Relaxed structures from a DFT study of interstitial F in amorphous In-Ga-Zn oxide (In:Ga:Zn = 1:3:2)

They can include metastable forms and reference structures, such as a clean host or a free molecule. Learned potentials proposed many of the starting structures, and made any amorphous part.

A periodic cell (FGa36In12O96Zn24, charge -1), relaxed in r2SCAN:
169
Lattice="12.8426 0 0 0 12.8426 0 0 0 12.8426" pbc="T T T"
F 8.905 6.366 0.11
In 2.222 3.12 0.167
O 4.082 8.596 0.185
O 7.11 1.285 0.333
Ga 5.962 2.744 0.311
Ga 10.142 12.133 0.297
In 3.629 6.506 0.372
Zn 10.411 7.755 0.438
In 8.88 2.605 0.543
O 6.321 9.954 0.452
Zn 0.221 5.929 0.605
Zn 12.078 2.87 0.701
O 7.245 4.005 0.729
O 0.761 12.062 0.78
O 10.467 3.825 0.987
O 1.742 6.99 1.127
O 2.226 1.294 1.246
O 4.408 2.932 1.219
Ga 7.093 12.451 1.191
O 9.737 9.305 1.314
In 4.409 10.444 1.257
O 0.72 4.125 1.353
In 7.238 5.989 1.429
O 11.44 6.528 1.486
Zn 1.054 8.658 1.558
Zn 7.798 9.495 1.656
O 5.346 12.444 1.911
Zn 4.078 1.103 1.97
O 10.736 11.961 2.009
O 4.266 5.74 2.218
Ga 10.508 5.142 2.278
O 7.047 7.795 2.314
O 2.548 10.172 2.401
Ga 1.051 11.269 2.409
O 9.004 1.57 2.501
O 12.663 9.858 2.505
Ga 10.848 10.108 2.504
O 7.783 11.431 2.61
O 11.946 1.903 2.724
Zn 1.045 1.575 2.763
O 8.783 5.434 2.83
Zn 5.045 4 2.867
Ga 10.605 0.716 2.982
Zn 0.629 4.785 3.181
O 6.324 2.546 3.338
O 5.121 9.724 3.257
O 1.194 12.613 3.63
Ga 3.286 6.138 3.715
Zn 6.048 11.382 3.671
O 3.513 1.677 3.809
O 11.529 4.698 3.826
O 1.469 6.383 3.84
Ga 8.075 2.251 3.937
Zn 5.95 7.896 3.873
O 1.128 3.083 4.079
O 6.303 5.375 4.227
O 10.098 10.006 4.168
Zn 8.912 11.577 4.335
O 3.737 4.46 4.506
In 3.407 9.684 4.454
Zn 12.044 2.917 4.589
Ga 8.124 5.218 4.576
Ga 2.69 0.105 4.664
O 10.255 0.138 4.657
O 4.008 7.538 4.701
O 4.517 12.27 4.667
In 5.442 1.32 4.833
O 8.869 3.551 4.964
O 11.778 7.579 4.958
Ga 0.764 7.598 5.072
O 1.459 9.288 5.092
Ga 2.649 3.023 5.203
O 7.249 11.379 5.315
Zn 11.019 5.837 5.385
O 7.512 1.305 5.45
O 7.046 8.303 5.497
Ga 10.87 9.078 5.531
Ga 5.342 4.641 5.706
O 9.147 6.308 5.66
O 2.535 11.426 5.824
O 2.352 1.28 6.044
O 4.867 2.844 6.181
Ga 6.596 9.9 6.239
O 4.765 9.972 6.197
Zn 11.118 0.181 6.394
Ga 0.863 10.805 6.369
O 11.988 2.237 6.485
O 12.075 9.953 6.547
O 1.451 6.894 6.63
Zn 3.412 7.208 6.616
Ga 8.361 7.641 6.626
O 6.968 4.651 6.732
Ga 4.239 11.686 6.7
Zn 8.128 3.069 6.827
O 1.808 3.591 6.831
O 11.943 5.117 6.931
O 9.666 8.903 6.937
O 5.423 0.269 6.976
O 4.453 5.605 7.047
O 0.065 12.521 6.988
In 7.58 12.735 7.1
Ga 1.001 1.834 7.173
O 9.582 12.333 7.363
Ga 11.371 3.558 7.733
Ga 5.285 1.935 7.801
O 7.308 10.493 7.839
Ga 0.497 5.918 7.852
Zn 3.166 4.353 8.042
O 9.563 3.526 8.106
Zn 9.62 10.565 8.073
O 7.111 1.926 8.205
O 7.448 7.485 8.232
O 1.211 10.296 8.186
In 6.322 5.724 8.347
O 3.489 8.213 8.261
Zn 12.485 9.041 8.282
O 3.854 11.442 8.468
Ga 2.906 9.893 8.74
O 4.133 2.87 8.862
O 12.437 7.238 8.897
O 1.066 1.37 8.952
O 1.784 5.309 9.044
In 0.105 12.201 9.131
O 11.571 10.441 9.318
O 12.11 3.682 9.38
In 7.06 9.186 9.522
O 4.782 5.685 9.735
Ga 9.18 4.2 9.788
Ga 4.026 7.358 9.796
O 11.498 0.879 9.924
O 7.523 5.091 10.027
O 9.002 10.298 10.046
O 5.306 0.707 10.098
O 8.46 0.297 10.249
Zn 7.08 1.694 10.214
Ga 12.818 2.23 10.227
O 10.048 5.755 10.239
O 5.31 8.456 10.424
Ga 4.244 2.132 10.532
Ga 11.621 6.653 10.452
O 3.034 10.129 10.52
O 6.359 10.926 10.578
In 4.445 11.678 10.579
Ga 9.962 1.21 10.78
Ga 1.743 5.665 10.826
Ga 10.625 9.818 10.775
Zn 8.519 6.718 10.908
O 8.993 2.808 11
Ga 7.958 11.565 11
O 2.701 7.228 11.055
O 0.994 12.167 11.059
Zn 5.891 5.055 11.235
O 5.693 3.077 11.333
O 10.849 8.109 11.369
O 7.684 8.287 11.399
O 0.053 5.864 11.499
O 2.867 1.659 11.563
Zn 2.481 9.001 11.9
O 0.323 2.462 12.012
O 2.878 4.802 12.032
O 11.164 11.042 12.07
Ga 5.937 8.431 12.217
Ga 0.188 10.999 12.234
Ga 2.124 0.125 12.495
O 0.718 9.312 12.54
O 10.27 1.063 12.647
O 5.784 6.437 12.64
O 3.645 11.876 12.585
O 8.38 11.72 12.795

A periodic cell (FGa36In12O96Zn24, charge -1), relaxed in HSE06:
169
Lattice="12.8426 0 0 0 12.8426 0 0 0 12.8426" pbc="T T T"
In 2.216 3.123 0.137
F 8.903 6.379 0.121
O 4.068 8.597 0.188
Ga 5.973 2.746 0.307
Ga 10.124 12.138 0.312
O 7.117 1.29 0.368
In 3.611 6.52 0.388
In 8.881 2.603 0.542
Zn 10.418 7.765 0.459
O 6.312 9.929 0.467
Zn 0.223 5.934 0.61
Zn 12.083 2.888 0.689
O 7.254 4.013 0.704
O 0.781 12.069 0.77
O 10.462 3.819 0.983
O 1.735 7.003 1.139
O 2.221 1.309 1.216
O 4.409 2.927 1.191
Ga 7.079 12.441 1.189
O 0.724 4.124 1.349
In 4.409 10.44 1.256
In 7.248 5.982 1.425
O 9.739 9.301 1.353
O 11.431 6.51 1.493
Zn 1.075 8.694 1.534
Zn 7.793 9.481 1.674
Zn 4.067 1.103 1.939
O 5.335 12.434 1.9
O 10.709 11.974 2.023
O 4.232 5.745 2.227
Ga 10.501 5.127 2.28
O 7.053 7.768 2.327
O 2.552 10.182 2.393
Ga 1.057 11.279 2.395
O 9.02 1.611 2.503
O 12.664 9.882 2.491
Ga 10.854 10.125 2.518
O 7.766 11.435 2.611
Zn 1.05 1.579 2.75
O 11.948 1.895 2.74
O 8.772 5.396 2.833
Zn 4.985 3.999 2.85
Ga 10.596 0.728 2.994
Zn 0.607 4.783 3.18
O 6.297 2.595 3.309
O 5.107 9.712 3.257
O 1.206 12.62 3.61
Ga 3.264 6.136 3.728
Zn 6.04 11.365 3.684
O 3.495 1.678 3.785
O 11.507 4.686 3.836
Ga 8.034 2.259 3.906
O 1.453 6.372 3.859
Zn 5.941 7.859 3.882
O 1.126 3.089 4.073
O 10.125 10.021 4.186
O 6.291 5.409 4.26
Zn 8.902 11.574 4.324
In 3.399 9.674 4.444
O 3.725 4.46 4.514
Zn 12.054 2.903 4.592
Ga 8.108 5.217 4.572
Ga 2.684 0.105 4.655
O 10.251 0.136 4.662
O 3.983 7.535 4.704
O 4.513 12.289 4.664
In 5.408 1.344 4.774
O 8.779 3.528 5
O 11.779 7.584 4.972
Ga 0.763 7.603 5.08
O 1.458 9.29 5.078
Ga 2.63 3.029 5.197
O 7.455 1.165 5.275
O 7.251 11.302 5.325
Zn 11.024 5.844 5.394
O 7.012 8.254 5.528
Ga 10.879 9.082 5.548
Ga 5.335 4.657 5.717
O 9.139 6.283 5.666
O 2.532 11.43 5.809
O 2.341 1.284 6.024
O 4.895 2.846 6.152
O 4.745 9.977 6.179
Ga 6.565 9.853 6.251
Zn 11.105 0.13 6.402
Ga 0.87 10.795 6.372
O 12 2.246 6.497
O 1.446 6.913 6.642
Zn 3.408 7.201 6.629
Ga 8.348 7.61 6.632
O 12.089 9.931 6.572
Ga 4.24 11.697 6.678
O 1.817 3.575 6.834
O 6.943 4.678 6.771
Zn 8.155 3.165 6.883
O 11.956 5.13 6.943
O 9.644 8.884 6.918
O 5.43 0.271 6.966
O 0.052 12.5 6.998
In 7.561 12.766 6.991
O 4.441 5.597 7.062
Ga 1 1.832 7.168
O 9.524 12.31 7.339
Ga 11.4 3.569 7.743
Ga 5.304 1.945 7.76
Ga 0.496 5.943 7.868
O 7.282 10.421 7.853
Zn 9.398 10.531 8.011
O 7.138 1.921 8.138
O 9.596 3.561 8.136
Zn 3.159 4.338 8.052
O 1.263 10.295 8.161
O 7.457 7.468 8.251
O 3.529 8.218 8.265
Zn 12.522 9.066 8.322
In 6.313 5.735 8.375
O 3.898 11.444 8.452
Ga 2.949 9.903 8.72
O 4.17 2.86 8.849
O 1.07 1.358 8.94
O 12.436 7.247 8.915
O 1.785 5.318 9.048
In 0.133 12.201 9.138
O 12.144 3.673 9.379
In 7.044 9.158 9.548
O 11.741 10.44 9.454
Ga 9.198 4.216 9.817
O 4.791 5.697 9.754
Ga 4.025 7.36 9.807
O 11.511 0.878 9.935
O 7.535 5.098 10.04
O 9.04 10.293 10.027
O 5.334 0.702 10.104
Zn 7.103 1.663 10.163
Ga 12.832 2.219 10.22
O 8.486 0.289 10.261
O 10.066 5.763 10.261
O 5.305 8.449 10.447
Ga 4.272 2.126 10.522
Ga 11.626 6.678 10.471
O 3.066 10.147 10.496
O 6.383 10.918 10.577
In 4.479 11.675 10.568
Ga 9.978 1.211 10.789
Ga 1.739 5.68 10.829
Ga 10.658 9.836 10.784
Zn 8.531 6.721 10.916
O 9.007 2.803 10.993
O 2.691 7.241 11.045
Ga 7.985 11.55 10.988
O 1.01 12.191 11.065
O 5.699 3.076 11.333
Zn 5.901 5.053 11.25
O 10.846 8.123 11.386
O 7.675 8.282 11.399
O 2.885 1.671 11.544
O 0.056 5.882 11.504
Zn 2.49 9.024 11.869
O 0.33 2.478 11.999
O 2.858 4.828 12.05
O 11.157 11.046 12.109
Ga 5.929 8.417 12.234
Ga 0.183 11.026 12.222
Ga 2.145 0.127 12.477
O 0.738 9.349 12.528
O 3.666 11.88 12.567
O 10.258 1.061 12.652
O 5.774 6.438 12.662
O 8.368 11.721 12.79
